Relaxed crystal structures

LiGd4CuO8 (Cmmm), relaxed in r2SCAN:
{"group": "Cmmm", "cell": {"a": 5.479, "b": 11.816, "c": 5.479}, "sites": [["Li", "2a", 0, 0, 0], ["Gd", "4i", 0, 0.3511, 0], ["Gd", "4j", 0, 0.1494, 0.5], ["Cu", "2c", 0.5, 0, 0.5], ["O", "8m", 0.25, 0.25, 0.2491], ["O", "8o", 0.2617, 0, 0.262]]}

GdMgScO4 (Pnma), relaxed in r2SCAN:
{"group": "Pnma", "cell": {"a": 9.406, "b": 3.147, "c": 10.913}, "sites": [["Gd", "4c", 0.7493, 0.25, 0.6545], ["Sc", "4c", 0.4187, 0.25, 0.111], ["Mg", "4c", 0.4328, 0.25, 0.6088], ["O", "4c", 0.2136, 0.25, 0.1808], ["O", "4c", 0.124, 0.25, 0.4726], ["O", "4c", 0.5202, 0.25, 0.784], ["O", "4c", 0.4097, 0.25, 0.4226]]}

GdMgGaO4 (Pnma), relaxed in r2SCAN:
{"group": "Pnma", "cell": {"a": 9.131, "b": 3.085, "c": 10.723}, "sites": [["Gd", "4c", 0.7485, 0.25, 0.6551], ["Ga", "4c", 0.4241, 0.25, 0.1097], ["Mg", "4c", 0.4267, 0.25, 0.6079], ["O", "4c", 0.223, 0.25, 0.1711], ["O", "4c", 0.1179, 0.25, 0.4743], ["O", "4c", 0.5162, 0.25, 0.7892], ["O", "4c", 0.4125, 0.25, 0.4202]]}
